Relaxed structures: Pd3Bi2MnO8

In Pd3Bi2MnO8, one Bi atom in 4 was replaced by Cd or Sb. All runs used one cell of 28 atoms, in which the atoms and the lattice relaxed.

Cd substituting for Bi in Pd3Bi2MnO8 (P-1), 1 in 4, spin-polarized, relaxed in r2SCAN:
28
Lattice="3.4765 5.6235 -0.0124 2.7168 -2.3874 -5.5775 -4.8011 3.0993 -5.638" pbc="T T T"
O -0.106 3.223 -9.227
Pd 1.041 4.726 -8.419
O -1.312 0.567 -7.594
Cd -1.974 2.801 -7.62
Bi 3.408 2.905 -7.519
O -0.618 7.507 -6.985
O 1.432 1.936 -6.91
O -0.126 4.367 -6.872
O 1.937 -1.166 -6.815
O -3.101 3.946 -5.7
Pd -0.322 5.95 -5.665
Pd -1.03 0.35 -5.619
Pd 1.709 0.396 -5.586
Pd 4.437 0.429 -5.576
O 4.501 2.408 -5.56
Mn 0.667 3.164 -5.598
O 2.385 4.001 -5.641
O -0.981 2.315 -5.541
O 1.495 1.956 -4.365
O -0.541 7.507 -4.429
O 2 -1.134 -4.255
O -0.058 4.416 -4.322
Bi -2.115 3.431 -3.704
Bi 3.502 3.575 -3.578
O 2.788 5.685 -3.642
Pd 0.379 1.581 -2.797
O 1.406 3.129 -1.973
Mn 0.013 0 -0.03

Cd substituting for Bi in Pd3Bi2MnO8 (P-1), 1 in 4, spin-polarized, relaxed in PBEsol:
28
Lattice="3.4531 5.5955 -0.0159 2.7049 -2.3759 -5.5371 -4.7649 3.0851 -5.59" pbc="T T T"
O -0.108 3.226 -9.153
Pd 1.042 4.705 -8.353
Cd -1.971 2.794 -7.572
O -1.278 0.56 -7.535
Bi 3.4 2.912 -7.5
O 1.418 1.92 -6.865
O -0.605 7.461 -6.928
O 1.915 -1.159 -6.772
O -0.127 4.35 -6.821
O -3.074 3.931 -5.658
Pd -1.019 0.348 -5.568
Mn 0.669 3.148 -5.557
O 2.375 3.983 -5.603
Pd -0.313 5.922 -5.617
Pd 1.702 0.394 -5.548
Pd 4.416 0.427 -5.54
O -0.974 2.304 -5.497
O 4.477 2.393 -5.519
O -0.524 7.469 -4.387
O 1.501 1.945 -4.329
O -0.043 4.403 -4.283
O 1.996 -1.12 -4.227
Bi -2.092 3.404 -3.641
O 2.746 5.667 -3.608
Bi 3.481 3.521 -3.544
Pd 0.374 1.574 -2.778
O 1.419 3.099 -1.968
Mn 0.013 0.004 -0.026

Sb substituting for Bi in Pd3Bi2MnO8 (P-1), 1 in 4, spin-polarized, relaxed in r2SCAN:
28
Lattice="3.574 5.611 -0.0238 2.7901 -2.3688 -5.6243 -4.9008 3.0816 -5.6715" pbc="T T T"
O 2.209 5.135 -10.051
O 0.098 3.234 -9.368
Pd 1.085 4.772 -8.476
Bi 3.548 2.865 -7.656
O -1.486 0.735 -7.598
Sb -2.194 2.736 -7.394
O 1.507 1.949 -7.032
O -0.469 7.474 -6.997
O -0.018 4.393 -6.88
Pd 1.763 0.388 -5.68
O -1.037 2.345 -5.656
O 4.654 2.407 -5.664
Mn 0.727 3.165 -5.669
O -3.171 3.896 -5.702
O 2.457 3.978 -5.683
Pd 2.512 5.961 -5.661
Mn 2.781 -2.356 -5.617
Pd -0.285 5.927 -5.635
O 1.998 -1.172 -4.361
O 1.494 1.937 -4.444
O -0.045 4.367 -4.293
Bi 3.581 3.486 -3.76
O 2.897 5.625 -3.692
Bi -2.08 3.519 -3.628
Pd 0.378 1.566 -2.854
O 1.425 3.119 -2.024
O -0.753 1.2 -1.28
Pd 1.811 2.802 -0.047

Sb substituting for Bi in Pd3Bi2MnO8 (P-1), 1 in 4, spin-polarized, relaxed in PBEsol:
28
Lattice="3.5056 5.5814 -0.0197 2.749 -2.3681 -5.5821 -4.8087 3.0625 -5.6115" pbc="T T T"
O 0.054 3.199 -9.262
Pd 1.071 4.725 -8.404
O -1.409 0.71 -7.555
Bi 3.503 2.886 -7.606
Sb -2.127 2.748 -7.397
O 1.472 1.916 -6.945
O -0.478 7.422 -6.936
O 1.973 -1.171 -6.84
O -0.059 4.35 -6.834
O -3.098 3.879 -5.654
Mn 2.745 -2.356 -5.573
Pd 1.739 0.379 -5.612
O -1.008 2.319 -5.602
O 4.567 2.382 -5.601
Mn 0.717 3.142 -5.617
O 2.417 3.957 -5.635
Pd -3.034 5.851 -5.649
Pd -0.279 5.888 -5.594
Pd 2.469 5.924 -5.611
O 1.502 1.929 -4.387
O -0.529 7.455 -4.377
O 1.995 -1.158 -4.301
O -0.029 4.35 -4.275
Bi 3.503 3.431 -3.669
Bi -2.056 3.441 -3.578
O 2.807 5.606 -3.64
Pd 0.372 1.56 -2.818
O 1.438 3.099 -2.01
